Relaxed point defects in HgCd3Li4S6 (P42cm)

Each is one defect in a periodic cell, named by the atoms that it adds and removes. Nearby atoms may have rearranged, and its site needn't be the most stable one. Unless it was free, the lattice is the bulk crystal's, which may come from another functional.

Li in place of one S atom (Cd24Hg8Li33S47, charge +2, atomic moments summing to 0.5 μB), loosely relaxed in r2SCAN+rVV10:
112
Lattice="11.5895 0 0 0 11.5895 0 0 0 17.5058" pbc="T T T"
Hg 6.168 0.013 0.034
Hg 5.878 5.834 0.023
Hg 0.119 0.412 0.324
S 10.095 4.415 1.428
S 4.313 10.186 1.35
S 7.27 7.345 1.481
S 10.198 10.232 1.476
S 7.299 1.517 1.577
S 4.356 4.385 1.571
S 1.412 7.245 1.552
Cd 5.776 2.892 3.039
Cd 2.858 5.816 3.023
Cd 8.635 5.835 2.98
Cd 5.75 8.709 2.954
Cd 11.52 8.715 2.992
Cd 8.707 11.54 3.008
Cd 11.283 3.147 3.151
Cd 3.132 11.281 3.218
S 4.294 1.446 4.536
S 10.149 1.43 4.542
S 1.421 4.317 4.518
S 7.231 4.36 4.53
S 10.132 7.226 4.525
S 4.313 7.288 4.511
S 7.162 10.181 4.503
S 1.39 10.16 4.556
Li 8.645 8.7 5.619
Li 2.845 2.877 5.714
Li 8.67 2.895 5.703
Li 5.772 5.824 5.701
Li 2.851 8.694 5.725
Li 5.761 0.025 5.786
Li 11.583 0.027 5.791
Li 11.574 5.79 5.761
Li 5.767 8.711 6.049
Li 5.795 2.934 6.09
Li 11.571 2.892 6.139
Li 2.879 5.821 6.072
Li 8.678 5.805 6.061
Li 11.535 8.661 6.085
Li 8.634 11.588 6.073
Li 2.855 0.009 6.18
S 1.426 1.47 7.242
S 7.223 1.469 7.186
S 4.307 4.354 7.158
S 10.105 4.351 7.193
S 1.429 7.249 7.188
S 7.227 7.266 7.156
S 4.324 10.13 7.2
S 10.098 10.143 7.155
Cd 2.889 2.935 8.749
Cd 8.655 2.914 8.743
Cd 2.883 8.673 8.746
Cd 8.676 8.69 8.707
Hg 5.788 5.807 8.766
Hg 11.549 5.806 8.827
Hg 5.79 11.578 8.83
Hg 11.514 11.575 8.827
S 4.319 1.495 10.242
S 4.316 7.258 10.248
S 1.44 10.107 10.227
S 10.068 1.484 10.258
S 1.456 4.344 10.26
S 7.236 4.336 10.252
S 10.092 7.296 10.261
S 7.285 10.119 10.254
Cd 2.877 0.001 11.663
Cd 5.793 2.895 11.736
Cd 11.562 2.907 11.707
Cd 2.888 5.807 11.733
Cd 8.672 5.803 11.72
Cd 5.804 8.682 11.704
Cd 11.578 8.709 11.743
Cd 8.685 0 11.757
S 1.388 1.406 13.248
S 4.349 10.15 13.239
S 7.214 1.433 13.321
S 4.315 4.32 13.292
S 10.124 4.359 13.278
S 7.211 7.226 13.292
S 1.445 7.268 13.297
S 10.165 10.176 13.315
Li 2.819 2.872 14.318
Li 8.718 8.669 14.33
Li 8.686 2.892 14.392
Li 5.772 5.756 14.429
Li 11.545 5.842 14.393
Li 2.911 8.719 14.402
Li 5.799 11.532 14.431
Li 11.58 0.016 14.547
Li 2.878 11.577 14.603
Li 2.856 5.793 14.744
Li 5.737 2.842 14.789
Li 11.54 2.89 14.762
Li 8.655 5.78 14.808
Li 5.759 8.644 14.771
Li 0.033 8.75 14.84
Li 8.709 11.58 14.815
S 1.395 4.337 15.92
S 7.19 4.299 15.937
S 4.324 7.187 15.933
S 10.116 7.274 15.913
S 7.236 10.078 15.909
S 4.252 1.394 16.018
S 10.137 1.468 15.989
S 1.536 10.185 15.997
Cd 3.142 3.267 17.282
Li 2.926 11.522 17.341
Cd 8.676 2.921 17.465
Hg -0.001 5.897 17.478
Cd 2.854 8.516 17.47
Cd 8.778 8.747 17.499

Hg in place of one S atom (Cd24Hg9Li32S47, charge -2), loosely relaxed in r2SCAN+rVV10:
112
Lattice="11.5895 0 0 0 11.5895 0 0 0 17.5058" pbc="T T T"
Hg 5.807 0.012 0.037
Hg 0.009 5.839 0.027
Cd 8.863 8.874 0.026
Hg 5.7 5.722 0.062
S 9.863 4.528 1.341
S 7.301 7.263 1.339
S 4.565 9.821 1.349
S 10.363 10.362 1.375
S 7.255 1.442 1.54
S 4.195 4.189 1.478
S 1.446 7.258 1.541
Hg 1.573 1.498 2.437
Cd 11.233 3.204 2.915
Cd 11.542 8.798 2.938
Cd 8.794 11.534 2.937
Cd 5.731 2.828 2.998
Cd 2.838 5.732 2.991
Cd 8.573 5.892 3.007
Cd 5.938 8.527 3.013
Cd 3.296 11.196 2.958
S 7.197 4.348 4.526
S 4.361 7.184 4.527
S 10.138 7.247 4.519
S 7.259 10.121 4.524
S 10.025 1.449 4.622
S 1.473 10.013 4.623
S 4.502 1.387 4.694
S 1.407 4.466 4.666
Li 2.868 2.849 5.533
Li 0.003 11.577 5.606
Li 8.606 2.892 5.71
Li 5.761 5.748 5.731
Li 2.908 8.592 5.721
Li 8.704 8.688 5.653
Li 11.556 5.857 5.793
Li 5.883 11.534 5.82
Li 11.554 2.888 5.969
Li 8.681 5.781 6.003
Li 5.791 8.668 6.008
Li 2.9 11.543 5.992
Li 8.698 0.012 6.06
Li 5.794 2.837 6.117
Li 2.852 5.768 6.1
Li 0.034 8.677 6.061
S 1.438 1.435 7.116
S 4.328 4.316 7.199
S 10.103 4.328 7.184
S 7.243 7.231 7.154
S 4.34 10.089 7.196
S 10.12 10.102 7.181
S 7.272 1.428 7.283
S 1.449 7.242 7.277
Cd 2.849 2.86 8.673
Cd 8.664 8.67 8.712
Hg 11.582 11.586 8.715
Cd 8.717 2.895 8.779
Hg 11.566 5.741 8.816
Hg 5.779 5.782 8.759
Cd 2.891 8.708 8.781
Hg 5.738 11.583 8.825
S 10.083 7.243 10.239
S 7.239 10.084 10.241
S 10.151 1.447 10.26
S 4.241 1.45 10.252
S 1.443 4.256 10.25
S 7.248 4.335 10.251
S 4.337 7.248 10.254
S 1.445 10.151 10.257
Cd 5.745 2.892 11.673
Cd 2.881 5.759 11.678
Cd 11.562 8.685 11.692
Cd 8.677 11.57 11.691
Cd 11.576 2.866 11.794
Cd 8.658 5.806 11.754
Cd 5.794 8.671 11.759
Cd 2.856 11.58 11.797
S 7.182 1.423 13.194
S 4.322 4.331 13.248
S 1.423 7.205 13.201
S 10.122 10.129 13.242
S 10.123 4.373 13.271
S 7.208 7.215 13.309
S 4.359 10.129 13.278
S 1.404 1.413 13.35
Li 8.649 2.877 14.344
Li 2.876 2.894 14.42
Li 2.854 8.68 14.369
Li 8.674 8.683 14.423
Li 5.752 5.766 14.481
Li 11.565 5.818 14.458
Li 5.801 11.569 14.465
Li 11.53 11.539 14.553
Li 5.783 2.878 14.735
Li 2.87 5.8 14.736
Li 11.567 8.66 14.742
Li 8.637 11.564 14.724
Li 11.513 2.928 14.864
Li 8.655 5.787 14.87
Li 5.776 8.663 14.874
Li 2.904 11.536 14.873
S 9.97 1.479 15.808
S 1.462 10.015 15.834
S 4.386 1.443 15.905
S 7.17 4.316 15.898
S 1.436 4.4 15.899
S 4.301 7.187 15.909
S 10.109 7.284 15.906
S 7.274 10.115 15.909
Hg 0.722 0.864 17.255
Cd 8.619 2.837 17.433
Cd 2.818 8.657 17.442
Cd 2.726 2.731 17.457

Hg in place of one S atom (Cd24Hg9Li32S47, charge +1, atomic moments summing to 0.5 μB), loosely relaxed in r2SCAN+rVV10:
112
Lattice="11.5895 0 0 0 11.5895 0 0 0 17.5058" pbc="T T T"
Hg 11.581 5.845 0.003
S 10.018 4.458 1.427
S 4.468 10.013 1.407
Hg 1.432 1.41 1.516
S 7.269 1.474 1.483
S 7.254 7.245 1.492
S 1.477 7.265 1.481
S 4.365 4.365 1.574
S 10.069 10.073 1.592
Cd 8.656 0.049 3.028
Cd 5.825 2.866 3.013
Cd 11.419 3.088 3.011
Cd 2.862 5.82 3.019
Cd 8.653 5.828 3.02
Cd 5.834 8.648 3.017
Cd 0.045 8.651 3.019
Cd 3.114 11.374 3.01
S 4.349 1.432 4.533
S 10.155 7.233 4.549
S 1.446 10.159 4.535
S 7.227 10.158 4.548
S 10.147 1.448 4.551
S 7.238 4.346 4.552
S 1.436 4.367 4.558
S 4.343 7.245 4.551
Li 0.004 0.009 5.739
Li 2.889 2.892 5.665
Li 8.688 2.892 5.687
Li 5.791 5.796 5.72
Li 2.886 8.693 5.687
Li 8.691 8.695 5.654
Li 5.796 0.008 5.753
Li 0.003 5.804 5.759
Li 2.89 0.01 6.09
Li 0.005 2.897 6.089
Li 5.807 2.909 6.085
Li 2.903 5.809 6.09
Li 8.693 5.79 6.073
Li 5.786 8.697 6.073
Li 11.577 8.682 6.086
Li 8.681 11.584 6.089
S 1.455 1.459 7.197
S 7.249 1.458 7.197
S 4.337 4.337 7.185
S 10.132 4.338 7.189
S 1.456 7.259 7.2
S 7.25 7.254 7.173
S 4.333 10.138 7.186
S 10.132 10.133 7.188
Cd 2.901 2.9 8.736
Cd 8.689 2.904 8.738
Cd 2.907 8.691 8.741
Cd 8.688 8.685 8.728
Hg 5.803 5.798 8.779
Hg 11.585 5.796 8.793
Hg 5.799 11.583 8.794
Hg 11.584 11.583 8.794
S 4.333 1.464 10.241
S 10.122 1.468 10.241
S 1.464 4.331 10.241
S 7.265 4.34 10.249
S 4.344 7.263 10.247
S 10.112 7.253 10.247
S 1.469 10.122 10.243
S 7.255 10.11 10.246
Cd 5.798 2.899 11.698
Cd 11.577 2.912 11.702
Cd 2.904 5.794 11.696
Cd 8.692 5.795 11.735
Cd -0.001 8.685 11.694
Cd 5.798 8.688 11.733
Cd 2.914 11.577 11.702
Cd 8.689 11.585 11.694
S 1.446 1.445 13.238
S 7.234 1.434 13.259
S 10.153 4.348 13.291
S 4.353 4.35 13.258
S 1.434 7.223 13.255
S 7.237 7.234 13.286
S 4.353 10.15 13.286
S 10.157 10.153 13.253
Li 2.891 2.892 14.318
Li 8.655 2.92 14.35
Li 2.924 8.646 14.336
Li 0.015 0.011 14.357
Li 5.788 5.786 14.422
Li 11.569 5.816 14.434
Li 8.702 8.703 14.355
Li 5.823 11.566 14.426
Li 8.703 0.019 14.747
Li 5.789 2.878 14.745
Li 2.878 5.781 14.749
Li 0.02 8.691 14.737
Li 2.888 0.019 14.757
Li 0.022 2.88 14.764
Li 8.683 5.805 14.817
Li 5.806 8.681 14.816
S 4.33 1.449 15.924
S 10.155 1.461 15.939
S 1.45 4.323 15.936
S 7.226 4.317 15.911
S 4.321 7.22 15.908
S 10.141 7.292 15.912
S 1.475 10.135 15.912
S 7.293 10.139 15.91
Cd 3.163 3.154 17.331
Hg 11.253 11.213 17.289
Hg 5.851 0.008 17.497
Cd 8.679 2.914 17.473
Hg 5.82 5.82 17.503
Cd 2.911 8.671 17.466
Cd 8.655 8.656 17.483

Hg in place of one S atom (Cd24Hg9Li32S47, charge -1, atomic moments summing to 0.5 μB), loosely relaxed in r2SCAN+rVV10:
112
Lattice="11.5895 0 0 0 11.5895 0 0 0 17.5058" pbc="T T T"
Hg 5.836 0.035 -0.001
Hg 5.711 5.726 0.046
Cd 8.85 8.855 0.048
S 9.996 4.44 1.384
S 7.277 7.264 1.365
S 4.45 9.987 1.395
S 10.359 10.355 1.38
S 7.265 1.442 1.54
S 4.197 4.193 1.467
S 1.444 7.267 1.538
Hg 1.45 1.406 2.337
Cd 8.609 5.85 2.947
Cd 5.864 8.594 2.949
Cd 11.512 8.776 2.938
Cd 8.774 11.505 2.934
Cd 5.745 2.845 2.978
Cd 2.85 5.748 2.972
Cd 11.244 3.184 3.139
Cd 3.22 11.22 3.174
S 7.208 4.339 4.505
S 4.35 7.195 4.506
S 10.138 7.215 4.514
S 7.228 10.123 4.517
S 4.442 1.392 4.65
S 10.037 1.433 4.637
S 1.407 4.415 4.629
S 1.448 10.017 4.65
Li 2.85 2.834 5.596
Li 8.69 8.675 5.628
Li 8.605 2.891 5.718
Li 5.77 5.757 5.702
Li 2.905 8.587 5.731
Li 0.006 11.581 5.669
Li 11.559 5.829 5.79
Li 5.849 11.541 5.806
Li 8.673 5.784 6.004
Li 5.793 8.661 6.005
Li 5.79 2.851 6.096
Li 11.546 2.87 6.102
Li 2.866 5.77 6.084
Li 0.007 8.648 6.086
Li 2.88 11.535 6.124
Li 8.667 11.579 6.078
S 1.438 1.436 7.177
S 4.326 4.315 7.174
S 10.089 4.338 7.191
S 7.237 7.226 7.151
S 4.351 10.075 7.198
S 10.114 10.101 7.17
S 7.245 1.431 7.255
S 1.448 7.218 7.254
Cd 2.876 2.884 8.71
Cd 8.663 8.666 8.703
Cd 8.691 2.889 8.769
Hg 5.781 5.777 8.752
Hg 11.556 5.755 8.825
Cd 2.891 8.679 8.771
Hg 5.759 11.565 8.828
Hg 11.556 11.555 8.761
S 4.277 1.449 10.245
S 10.137 1.45 10.249
S 1.446 4.283 10.249
S 7.24 4.334 10.241
S 4.34 7.235 10.245
S 10.086 7.253 10.236
S 1.453 10.133 10.245
S 7.25 10.086 10.238
Cd 5.762 2.89 11.695
Cd 2.882 5.773 11.699
Cd 8.655 5.804 11.738
Cd 5.796 8.663 11.742
Cd 11.567 8.688 11.702
Cd 8.68 11.572 11.702
Cd 11.575 2.876 11.768
Cd 2.871 11.578 11.766
S 7.207 1.43 13.211
S 1.43 7.226 13.215
S 10.112 10.118 13.245
S 1.411 1.416 13.309
S 4.34 4.347 13.252
S 10.125 4.376 13.254
S 7.208 7.213 13.3
S 4.367 10.131 13.258
Li 8.684 2.872 14.348
Li 2.88 2.898 14.375
Li 11.568 5.821 14.43
Li 2.857 8.707 14.362
Li 8.667 8.675 14.415
Li 5.807 11.573 14.437
Li 5.765 5.774 14.486
Li 11.534 11.542 14.482
Li 5.81 2.891 14.739
Li 2.885 5.826 14.737
Li 8.649 11.558 14.748
Li 11.521 2.939 14.822
Li 8.661 5.781 14.849
Li 5.773 8.668 14.849
Li 11.559 8.667 14.761
Li 2.921 11.541 14.826
S 10.011 1.469 15.814
S 1.458 10.043 15.831
S 4.398 1.451 15.875
S 7.206 4.315 15.934
S 1.445 4.411 15.866
S 4.305 7.22 15.939
S 10.102 7.266 15.924
S 7.259 10.106 15.927
Hg 0.798 0.873 17.126
Cd 2.761 2.773 17.41
Cd 8.665 2.823 17.45
Hg 0.03 5.852 17.501
Cd 2.812 8.689 17.454

Hg in place of one Li atom (Cd24Hg9Li31S48, charge +1), loosely relaxed in r2SCAN+rVV10:
112
Lattice="11.5895 0 0 0 11.5895 0 0 0 17.5058" pbc="T T T"
Hg 0.005 0.018 0.008
Hg 11.587 5.775 0.007
S 1.431 1.496 1.498
S 7.274 1.452 1.471
S 4.319 4.34 1.471
S 10.161 4.297 1.497
S 1.471 7.243 1.47
S 7.246 7.267 1.464
S 4.345 10.115 1.465
S 10.12 10.138 1.47
Cd 2.896 0.003 2.883
Cd 5.796 2.896 2.905
Cd 8.696 5.79 2.881
Cd 0.002 8.693 2.909
Cd 2.91 5.805 2.956
Cd 5.796 8.691 2.954
Cd 8.685 11.576 2.957
Cd 0.002 2.896 3.053
S 4.356 1.44 4.47
S 10.13 1.415 4.548
S 1.462 4.378 4.547
S 7.234 4.355 4.469
S 4.359 7.24 4.518
S 10.149 7.235 4.475
S 7.232 10.144 4.519
S 1.441 10.15 4.478
Li 2.931 2.898 5.61
Li 8.66 2.897 5.607
Li 2.91 8.712 5.591
Li 8.682 8.673 5.592
Li 5.793 0.008 5.661
Li 0.004 5.831 5.675
Li 5.796 5.787 5.662
Li 11.586 11.553 5.681
Li 8.641 5.833 5.836
Li 2.948 11.552 5.838
Li 5.794 2.898 5.977
Li 2.911 5.801 6.016
Li 0 8.692 5.976
Li 5.795 8.692 6.021
Li 8.676 11.579 6.017
Hg 0.002 2.896 6.834
S 7.237 1.457 7.139
S 4.353 4.339 7.141
S 7.266 7.226 7.134
S 1.462 7.269 7.141
S 10.127 10.115 7.143
S 4.324 10.158 7.134
S 1.647 1.264 7.318
S 9.941 4.533 7.315
Cd 2.935 8.707 8.689
Cd 8.655 8.675 8.691
Hg 5.802 11.554 8.749
Cd 3.062 2.946 8.797
Cd 8.527 2.851 8.794
Hg 5.788 5.832 8.751
Hg 0.176 6.056 8.945
Hg 11.412 11.329 8.949
S 10.115 1.478 10.206
S 1.473 4.319 10.205
S 4.319 7.262 10.226
S 7.27 10.122 10.226
S 4.387 1.429 10.268
S 7.201 4.366 10.269
S 10.09 7.309 10.268
S 1.501 10.071 10.269
Cd 2.904 0.005 11.738
Cd 8.682 0.005 11.73
Cd 0.001 2.897 11.719
Cd 2.908 5.788 11.73
Cd 8.686 5.788 11.739
Cd 5.794 8.692 11.719
Cd 5.795 2.896 11.769
Cd -0.001 8.69 11.777
S 1.436 1.441 13.255
S 7.243 1.438 13.282
S 4.348 4.354 13.281
S 10.154 4.352 13.256
S 1.443 7.218 13.273
S 7.233 7.238 13.266
S 4.357 10.145 13.267
S 10.147 10.165 13.273
Li 2.893 2.892 14.39
Li 8.698 2.9 14.39
Li 2.898 8.687 14.382
Li 8.692 8.695 14.382
Li 0.004 0.004 14.457
Li 5.796 5.796 14.451
Li 11.587 5.788 14.458
Li 5.794 11.586 14.452
Li 8.694 0.004 14.816
Li 0.001 2.897 14.797
Li 5.795 2.896 14.833
Li 2.897 5.789 14.815
Li 8.688 5.8 14.809
Li 0 8.691 14.83
Li 5.795 8.691 14.802
Li 2.903 11.582 14.81
S 4.327 1.457 15.932
S 10.135 1.464 15.919
S 1.456 4.329 15.919
S 7.264 4.335 15.931
S 10.13 7.248 15.931
S 4.335 7.255 15.917
S 1.461 10.134 15.93
S 7.255 10.127 15.917
Cd 2.882 2.896 17.481
Cd 8.709 2.897 17.481
Hg 5.786 5.792 17.502
Cd 2.9 8.685 17.472
Cd 8.692 8.697 17.472
Hg 5.806 11.588 17.504

Cd in place of one S atom (Cd25Hg8Li32S47, charge +2), relaxed in r2SCAN+rVV10:
112
Lattice="11.5895 0 0 0 11.5895 0 0 0 17.5058" pbc="T T T"
Hg 0.712 0.718 0.076
S 10.058 4.444 1.362
S 4.446 10.056 1.36
S 7.247 1.477 1.494
S 4.353 4.352 1.53
S 1.481 7.245 1.495
S 7.305 7.304 1.462
S 10.174 10.172 1.526
Cd 0.272 0.271 2.689
Cd 11.417 8.471 2.906
Cd 8.473 11.415 2.908
Cd 5.812 2.902 2.989
Cd 11.369 3.305 3.045
Cd 2.904 5.81 2.99
Cd 8.613 5.789 2.973
Cd 5.79 8.611 2.973
Cd 3.31 11.367 3.046
S 10.217 1.385 4.39
S 1.387 10.217 4.389
S 4.324 1.461 4.528
S 1.462 4.321 4.527
S 7.252 4.318 4.541
S 4.32 7.251 4.542
S 10.113 7.147 4.575
S 7.149 10.111 4.575
Li 8.716 2.845 5.661
Li 2.886 2.884 5.723
Li 5.787 5.786 5.716
Li 8.636 8.634 5.662
Li 2.847 8.714 5.661
Li 5.757 0.01 5.773
Li 0.012 5.755 5.773
Li 11.581 11.58 5.883
Li 2.883 0.049 6.088
Li 0.051 2.882 6.089
Li 5.832 2.921 6.087
Li 8.668 5.739 6.099
Li 2.922 5.831 6.088
Li 11.483 8.615 6.056
Li 5.74 8.666 6.1
Li 8.615 11.481 6.057
S 7.266 1.431 7.144
S 1.432 7.265 7.144
S 1.441 1.44 7.224
S 4.324 4.323 7.164
S 10.143 4.286 7.16
S 7.232 7.23 7.176
S 4.287 10.142 7.16
S 10.122 10.12 7.166
Cd 8.676 2.881 8.722
Cd 2.881 8.676 8.723
Cd 8.672 8.671 8.728
Cd 2.903 2.901 8.759
Hg 5.779 5.779 8.806
Hg 11.566 5.785 8.803
Hg 5.786 11.564 8.803
Hg 11.553 11.553 8.876
S 4.343 1.461 10.238
S 10.09 1.464 10.246
S 1.463 4.342 10.238
S 7.259 4.317 10.226
S 4.317 7.26 10.226
S 10.114 7.258 10.237
S 1.464 10.09 10.247
S 7.259 10.113 10.237
Cd 5.815 2.887 11.724
Cd 11.577 2.9 11.696
Cd 2.889 5.814 11.724
Cd 8.674 5.788 11.714
Cd 5.789 8.675 11.714
Cd 11.579 8.676 11.736
Cd 2.901 11.576 11.697
Cd 8.677 11.578 11.736
S 1.416 1.416 13.232
S 7.261 1.452 13.297
S 4.348 4.347 13.253
S 10.148 4.361 13.258
S 7.216 7.216 13.272
S 1.452 7.259 13.297
S 4.361 10.148 13.26
S 10.158 10.157 13.269
Li 2.876 2.874 14.276
Li 8.688 8.688 14.319
Li 8.739 2.888 14.397
Li 5.775 5.776 14.438
Li 11.555 5.837 14.392
Li 2.886 8.741 14.398
Li 5.838 11.556 14.392
Li 0 11.587 14.475
Li 11.573 2.891 14.73
Li 2.89 11.573 14.732
Li 5.792 2.875 14.76
Li 2.875 5.792 14.76
Li 8.665 5.776 14.8
Li 5.775 8.665 14.8
Li 11.582 8.765 14.838
Li 8.768 11.581 14.838
S 4.298 1.442 15.921
S 1.443 4.295 15.92
S 7.228 4.299 15.945
S 4.299 7.227 15.946
S 10.115 7.27 15.904
S 7.272 10.113 15.903
S 10.234 1.445 15.991
S 1.443 10.234 15.991
Hg 5.889 0.058 17.406
Cd 8.711 2.838 17.437
Cd 3.085 3.084 17.357
Hg 0.06 5.886 17.407
Cd 2.838 8.71 17.436
Hg 5.854 5.853 17.477
Cd 8.757 8.756 17.457

Cd in place of one S atom (Cd25Hg8Li32S47, charge +4), loosely relaxed in r2SCAN+rVV10:
112
Lattice="11.5895 0 0 0 11.5895 0 0 0 17.5058" pbc="T T T"
Cd 8.658 2.876 0
Hg 5.788 5.763 0.026
Hg 11.553 11.503 0.051
S 1.481 1.42 1.419
S 7.22 1.42 1.461
S 4.328 4.304 1.51
S 10.107 4.328 1.466
S 1.462 7.2 1.455
S 7.26 7.206 1.505
S 10.1 10.048 1.499
S 4.381 10.056 1.471
Cd 0.002 2.851 2.797
Cd 2.931 11.556 2.817
Cd 5.827 2.882 2.916
Cd 2.886 5.782 2.919
Cd 11.581 8.595 2.887
Cd 8.605 11.507 2.874
Cd 8.694 5.757 2.95
Cd 5.79 8.615 2.951
S 10.129 1.386 4.415
S 4.345 1.381 4.479
S 1.399 4.285 4.516
S 7.243 4.31 4.533
S 4.324 7.184 4.541
S 10.201 7.162 4.545
S 1.478 10.115 4.454
S 7.236 10.08 4.518
Li 11.245 11.195 5.216
Li 3.215 3.163 5.258
Li 8.602 2.717 5.532
Li 8.654 8.566 5.521
Li 5.829 5.792 5.639
Li 2.969 8.748 5.555
Li 5.787 11.539 5.604
Li 11.45 2.869 5.65
Li 0.008 5.717 5.715
Li 2.922 11.54 5.765
Li 0.099 8.607 5.904
Li 5.832 2.834 5.989
Li 2.925 5.736 5.951
Li 8.686 5.754 5.963
Li 5.772 8.688 6.018
Li 8.652 11.466 5.989
S 7.217 1.322 7.085
S 10.045 4.141 7.051
S 4.378 4.316 7.112
S 1.595 7.225 7.141
S 7.27 7.231 7.122
S 10.182 10.019 7.123
S 4.279 10.205 7.104
Cd 8.369 2.756 8.693
Hg 5.876 5.883 8.748
Cd 8.509 8.742 8.689
Cd 3.035 8.785 8.733
Hg 5.745 11.549 8.737
Hg 0.004 7.059 8.821
Cd 11.386 3.919 8.989
Hg 11.174 11.228 9.026
Cd 3.441 3.334 9.121
S 10.237 1.655 10.163
S 7.176 4.286 10.223
S 4.421 7.324 10.208
S 1.44 10.087 10.226
S 7.308 10.267 10.244
S 4.326 1.365 10.285
S 1.584 4.376 10.45
S 9.927 7.379 10.414
Cd 5.906 8.76 11.748
Cd 8.736 0.104 11.784
Cd 5.775 2.828 11.811
Cd 8.606 5.611 11.821
Cd 2.866 11.526 11.808
Cd 3.088 6.052 11.893
Cd 0.02 8.748 11.891
Cd 0.148 2.845 12.009
S 7.259 7.211 13.242
S 7.272 1.462 13.301
S 10.169 4.312 13.297
S 4.351 4.351 13.262
S 1.429 7.245 13.325
S 4.369 10.105 13.265
S 10.15 10.229 13.29
S 1.49 1.335 13.401
Li 2.924 2.882 14.43
Li 8.712 8.69 14.372
Li 5.812 11.568 14.442
Li 8.72 2.884 14.478
Li 0.004 5.769 14.492
Li 5.812 5.78 14.476
Li 2.912 8.688 14.455
Li 0.004 11.559 14.59
Li 5.799 8.657 14.821
Li 5.831 2.904 14.86
Li 2.911 5.765 14.893
Li 8.686 5.811 14.86
Li 0.035 8.685 14.921
Li 2.954 11.545 14.908
Li 8.689 11.576 14.877
Li 0.003 2.849 14.986
S 4.382 1.457 15.927
S 1.475 4.316 15.949
S 7.271 4.341 15.944
S 4.36 7.224 15.935
S 10.135 7.25 15.924
S 7.258 10.085 15.911
S 10.112 1.419 15.998
S 1.493 10.108 15.986
Cd 2.939 2.878 17.472
Hg 11.561 5.765 17.487
Cd 2.924 8.637 17.497
Cd 8.654 8.636 17.475
Hg 5.792 11.526 17.471

Cd in place of one S atom (Cd25Hg8Li32S47, charge -2), loosely relaxed in r2SCAN+rVV10:
112
Lattice="11.5895 0 0 0 11.5895 0 0 0 17.5058" pbc="T T T"
Hg 5.885 5.951 0.003
Cd 2.849 8.782 0.016
Cd 3.06 2.637 0.08
Hg 0.489 1.651 0.173
S 4.442 4.411 1.411
S 7.257 1.415 1.49
S 10.056 4.411 1.467
S 1.455 7.231 1.5
S 7.371 7.385 1.484
S 4.332 10.134 1.558
S 10.312 10.233 1.565
Cd 3.204 0.861 2.266
Cd 0.003 2.842 2.761
Cd 0.591 0.187 2.929
Cd 5.815 2.915 2.932
Cd 2.919 5.742 2.907
Cd 8.613 5.791 2.987
Cd 11.432 8.474 2.979
Cd 5.77 8.662 2.97
Cd 8.617 11.463 2.973
S 1.403 4.302 4.43
S 4.341 7.171 4.53
S 4.452 1.466 4.567
S 7.228 4.326 4.559
S 10.063 7.126 4.631
S 1.225 9.94 4.65
S 7.202 10.065 4.598
S 10.025 1.284 4.653
Li 2.872 2.847 5.551
Li 2.838 8.601 5.613
Li 8.62 2.812 5.674
Li 5.761 5.739 5.732
Li 11.567 5.687 5.702
Li 8.641 8.622 5.731
Li 2.844 11.52 5.71
Li 5.772 11.546 5.714
Li 11.545 2.774 5.915
Li 11.452 11.425 5.881
Li 2.856 5.73 5.981
Li 5.755 2.843 6.052
Li 8.653 5.704 6.101
Li 5.74 8.64 6.064
Li 11.481 8.583 6.133
Li 8.62 11.504 6.126
S 1.452 1.364 7.082
S 4.235 10.116 7.113
S 7.198 1.413 7.243
S 10.139 4.227 7.17
S 4.277 4.292 7.168
S 1.426 7.151 7.189
S 7.199 7.188 7.212
S 10.051 10.047 7.301
Cd 2.815 2.819 8.667
Cd 8.681 2.83 8.743
Cd 2.836 8.668 8.689
Hg 5.698 5.714 8.793
Hg 11.538 5.71 8.787
Cd 8.596 8.606 8.807
Hg 5.671 11.52 8.764
Hg 0.023 11.579 8.777
S 4.231 1.431 10.232
S 1.453 4.257 10.241
S 7.256 4.304 10.22
S 4.285 7.262 10.215
S 1.471 10.105 10.249
S 10.158 1.459 10.251
S 10.116 7.226 10.259
S 7.201 10.109 10.254
Cd 5.737 2.867 11.658
Cd 2.859 5.776 11.697
Cd 8.661 5.769 11.736
Cd 5.752 8.652 11.739
Cd 11.57 8.689 11.735
Cd 8.715 11.551 11.69
Cd 0.006 2.864 11.8
Cd 2.849 11.572 11.805
S 7.269 1.482 13.153
S 4.385 4.389 13.225
S 1.498 7.291 13.237
S 10.196 4.429 13.258
S 7.251 7.25 13.27
S 4.388 10.153 13.265
S 10.193 10.187 13.274
S 1.436 1.437 13.351
Li 8.724 2.941 14.331
Li 5.864 0.028 14.366
Li 2.954 2.921 14.408
Li 0.087 5.844 14.443
Li 8.74 8.702 14.384
Li 5.801 5.829 14.489
Li 2.869 8.806 14.464
Li -0.001 0.022 14.723
Li 8.673 0.019 14.716
Li 5.905 2.957 14.692
Li 2.953 5.892 14.746
Li 8.738 5.829 14.826
Li 0.063 8.748 14.845
Li 5.815 8.727 14.817
Li 2.928 0.033 14.908
Li 0.013 2.958 14.876
S 4.534 1.475 15.771
S 9.973 1.544 15.769
S 1.582 4.417 15.871
S 7.271 4.395 15.912
S 4.353 7.321 15.94
S 10.18 7.289 15.928
S 7.324 10.129 15.905
S 1.501 10.162 15.948
Cd 8.667 2.868 17.468
Hg 0.087 5.714 17.466
Cd 8.894 8.849 17.501
Hg 5.757 11.499 17.484
